Relaxed surfaces of FeMnB3 (Cmcm)

Miller indices refer to the conventional cell with roughly a = 3.0 Å, b = 18.0 Å, c = 3.0 Å. A slab's termination, or an adsorbate's site, needn't be the most stable one. Unless it was free, the lattice is the bulk crystal's, which may come from another functional.

A (131) slab (36 B, 12 Fe and 12 Mn atoms, net moment 63.6 μB), relaxed in r2SCAN:
60
Lattice="4.264 0 0 -0.942 9.5337 0 0 0 25.2396" pbc="T T F"
B 1.769 4.581 7.224
B 2.812 1.665 7.337
Mn -0.3 5.056 7.333
B 2.941 8.364 7.457
B 3.91 0.47 7.648
Fe 0.699 2.49 7.639
B 2.787 3.283 7.62
Fe 0.878 9.27 7.76
Mn 1.833 6.582 7.916
B -0.279 7.148 7.946
B 3.806 3.776 9.126
B 0.598 0.943 9.185
Mn 1.7 4.357 9.353
B 0.7 7.694 9.356
Fe 2.756 1.757 9.545
Fe 2.862 8.536 9.681
B 0.589 2.543 9.842
Mn -0.414 5.887 9.886
B 0.689 9.303 9.95
B 1.715 6.431 10.081
B 1.613 3.099 11.157
B 2.645 0.236 11.253
Mn 3.744 3.647 11.345
B 2.741 6.976 11.401
Fe 0.509 1.029 11.533
Fe 0.613 7.793 11.697
B 2.642 1.841 11.829
Mn 1.619 5.178 11.891
B 2.735 8.587 11.962
B -0.512 5.71 12.087
B 3.669 2.395 13.153
Mn 1.538 2.927 13.349
B -0.52 9.052 13.278
B 0.514 6.265 13.411
Fe 2.543 0.313 13.543
Fe 2.648 7.077 13.706
B 0.416 1.13 13.839
Mn 3.677 4.459 13.894
B 0.512 7.869 13.986
B 1.544 5.006 14.083
B 1.442 1.675 15.159
B 1.526 8.336 15.289
Mn 3.57 2.218 15.354
B 2.568 5.562 15.397
Fe -0.647 9.103 15.558
Fe 0.401 6.349 15.695
B 2.457 0.412 15.884
Mn 1.457 3.748 15.887
B 3.615 4.33 16.114
B 2.558 7.162 16.054
B 3.436 0.958 17.293
Mn 1.323 1.523 17.324
Fe 1.337 8.369 17.48
B 0.37 4.822 17.62
Fe 2.458 5.616 17.601
B -0.753 7.636 17.591
B -0.726 9.275 17.783
Mn 3.456 3.05 17.906
B 0.345 6.44 17.903
B 1.388 3.524 18.016

A (111) slab (30 B, 10 Fe and 10 Mn atoms, net moment 52.7 μB), relaxed in r2SCAN with the first 17 atoms held:
50
Lattice="4.264 0 0 1.1074 9.0451 0 0 0 24.4396" pbc="T T F"
B 4.776 6.725 10.752
Fe 2.644 7.576 10.853
B 4.776 8.421 10.953
B 3.669 2.903 11.371
Mn 1.537 3.468 11.438
Mn 3.669 5.075 11.629
B 1.537 5.64 11.696
B 0.43 0.123 12.114
Fe 2.562 0.967 12.214
B 0.43 1.818 12.315
B 2.562 6.474 12.867
Fe 4.694 7.325 12.968
B 2.562 8.17 13.068
B 1.454 2.652 13.487
Mn 3.586 3.217 13.554
Mn 1.454 4.824 13.744
B 3.586 5.389 13.811
B 3.784 3.395 7.207
Mn 1.724 3.964 7.223
Mn 3.879 5.56 7.405
B 1.686 6.107 7.542
B 0.558 2.259 7.876
B 0.583 0.629 7.988
Fe 2.742 1.515 8.092
B 2.748 6.979 8.543
Fe 4.939 7.831 8.72
B 2.792 8.655 8.681
B 1.581 3.1 9.254
Mn 3.744 3.705 9.346
Mn 1.614 5.308 9.54
B 3.732 5.906 9.598
B 2.647 0.367 9.97
Fe 0.537 1.226 10.119
B 2.633 2.065 10.232
B 3.595 8.926 14.23
Fe 0.317 0.692 14.307
B 2.473 1.582 14.461
B 4.645 6.221 14.958
Fe 2.466 7.091 15.021
B 4.652 7.95 15.183
B 3.456 2.425 15.721
Mn 1.33 2.967 15.653
Mn 3.49 4.603 15.818
B 1.361 5.114 16.045
Fe 2.315 0.385 16.36
B 0.227 1.323 16.457
B 1.334 8.741 16.662
B 2.45 6.005 17.005
Fe 4.497 6.886 16.969
B 2.435 7.627 17.201

A (101) slab (60 B, 20 Fe and 20 Mn atoms, net moment 104.3 μB), relaxed in r2SCAN with the first 30 atoms held:
100
Lattice="4.264 0 0 0 17.9644 0 0 0 24.9321" pbc="T T F"
B 0.43 0.439 11.401
Fe 2.562 1.29 11.401
B 0.43 2.147 11.401
B 2.562 6.835 11.401
Fe 0.43 7.692 11.401
B 2.562 8.543 11.401
B 2.562 12.095 11.401
Mn 0.43 12.664 11.401
Mn 2.562 14.282 11.401
B 0.43 14.851 11.401
B 1.454 3.113 12.466
Mn 3.586 3.682 12.466
Mn 1.454 5.3 12.466
B 3.586 5.869 12.466
B 3.586 9.422 12.466
Fe 1.454 10.272 12.466
B 3.586 11.129 12.466
B 1.454 15.817 12.466
Fe 3.586 16.674 12.466
B 1.454 17.525 12.466
B 2.479 0.439 13.531
Fe 0.347 1.29 13.531
B 2.479 2.147 13.531
B 0.347 6.835 13.531
Fe 2.479 7.692 13.531
B 0.347 8.543 13.531
B 0.347 12.095 13.531
Mn 2.479 12.664 13.531
Mn 0.347 14.282 13.531
B 2.479 14.851 13.531
B 2.629 6.826 7.247
B 2.675 8.462 7.241
Fe 0.609 7.704 7.384
B 3.772 9.519 7.895
B 3.747 5.875 8.102
Mn 3.791 3.689 8.197
B 1.609 3.211 8.287
Mn 1.602 5.321 8.295
Fe 1.685 10.167 8.286
B 3.785 11.11 8.294
B 1.581 15.826 8.29
B 1.583 17.464 8.283
Fe 3.813 16.686 8.422
B 2.684 0.471 9.06
B 2.662 14.828 9.143
Fe 0.576 1.301 9.23
B 2.659 2.162 9.167
B 0.557 12.119 9.155
B 0.471 6.835 9.321
Fe 2.638 7.68 9.343
B 0.451 8.574 9.277
Mn 2.685 12.654 9.285
Mn 0.532 14.299 9.31
B 3.651 3.077 10.339
Mn 3.665 5.303 10.348
B 1.521 9.424 10.341
B 1.54 11.143 10.31
B 3.645 17.541 10.339
Mn 1.531 3.688 10.362
B 1.523 5.872 10.366
Fe 3.696 10.24 10.361
B 3.644 15.801 10.354
Fe 1.568 16.678 10.393
B 3.507 3.117 14.565
Mn 1.368 3.681 14.583
Mn 3.502 5.292 14.569
B 1.383 5.896 14.585
B 1.369 9.406 14.635
Fe 3.477 10.287 14.582
B 1.381 11.129 14.569
B 3.498 15.822 14.6
Fe 1.365 16.677 14.623
B 3.504 17.527 14.623
Fe 2.376 1.308 15.6
B 0.29 2.169 15.624
Mn 0.276 12.66 15.638
Mn 2.405 14.278 15.636
B 0.295 0.439 15.659
Fe 0.176 7.686 15.681
B 2.437 12.045 15.658
B 0.286 14.888 15.656
B 2.369 6.815 15.756
B 2.329 8.5 15.841
Mn 3.417 3.674 16.644
B 3.417 5.774 16.644
B 3.433 9.442 16.63
Fe 1.279 10.336 16.632
Mn 1.232 5.307 16.726
B 1.273 3.132 16.844
B 1.282 15.834 16.822
Fe 3.375 16.688 16.762
B 3.461 11.052 16.922
B 1.262 17.523 16.932
Fe 0.132 1.308 17.572
B 2.361 0.535 17.709
B 2.381 2.175 17.698
B 0.237 12.102 17.723
B 2.344 14.838 17.711
Mn 2.301 12.671 17.777
Mn 0.152 14.282 17.787

A (170) slab (36 B, 12 Fe and 12 Mn atoms, net moment 65 μB), relaxed in r2SCAN:
60
Lattice="2.9561 0 0 0 14.013 0 0 0 24.9683" pbc="T T F"
B 2.217 0.065 7.327
B 2.217 6.427 7.289
B 0.739 10.318 7.321
Mn 2.217 2.3 7.435
Mn 0.739 4.825 7.622
B 0.739 7.04 7.635
B 2.217 10.943 7.606
B 0.739 0.718 7.734
Fe 2.217 8.764 7.663
Fe 0.739 12.527 7.74
B 2.217 3.922 9.035
B 0.739 8.017 9.153
B 2.217 11.923 9.21
Mn 2.217 0.075 9.454
Fe 0.739 10.286 9.534
Mn 0.739 2.355 9.634
Fe 2.217 6.324 9.55
B 0.739 4.535 9.827
B 2.217 8.558 9.859
B 0.739 12.549 9.981
B 2.217 1.543 11.096
B 0.739 5.614 11.148
B 2.217 9.639 11.171
Mn 2.217 11.788 11.385
Fe 2.217 3.894 11.518
Fe 0.739 7.908 11.459
Mn 0.739 14.009 11.65
B 0.739 2.162 11.817
B 2.217 6.184 11.828
B 0.739 10.256 11.911
B 0.739 3.251 13.14
B 2.217 13.192 13.057
B 2.217 7.273 13.151
Mn 2.217 9.439 13.318
Fe 2.217 1.526 13.509
Fe 0.739 5.54 13.451
Mn 0.739 11.66 13.584
B 2.217 3.821 13.821
B 0.739 13.809 13.797
B 0.739 7.892 13.872
B 2.217 10.899 14.987
B 0.739 0.876 15.109
B 2.217 4.9 15.141
Mn 2.217 7.08 15.334
Fe 0.739 3.111 15.418
Fe 2.217 13.162 15.434
Mn 0.739 9.359 15.514
B 2.217 1.418 15.815
B 0.739 11.525 15.758
B 0.739 5.513 15.933
B 2.217 8.716 17.235
Fe 2.217 10.921 17.228
Fe 0.739 0.671 17.306
B 2.217 2.395 17.333
Mn 2.217 4.61 17.346
B 0.739 12.505 17.363
Mn 0.739 7.135 17.533
B 0.739 9.369 17.641
B 2.217 13.129 17.647
B 0.739 3.008 17.679
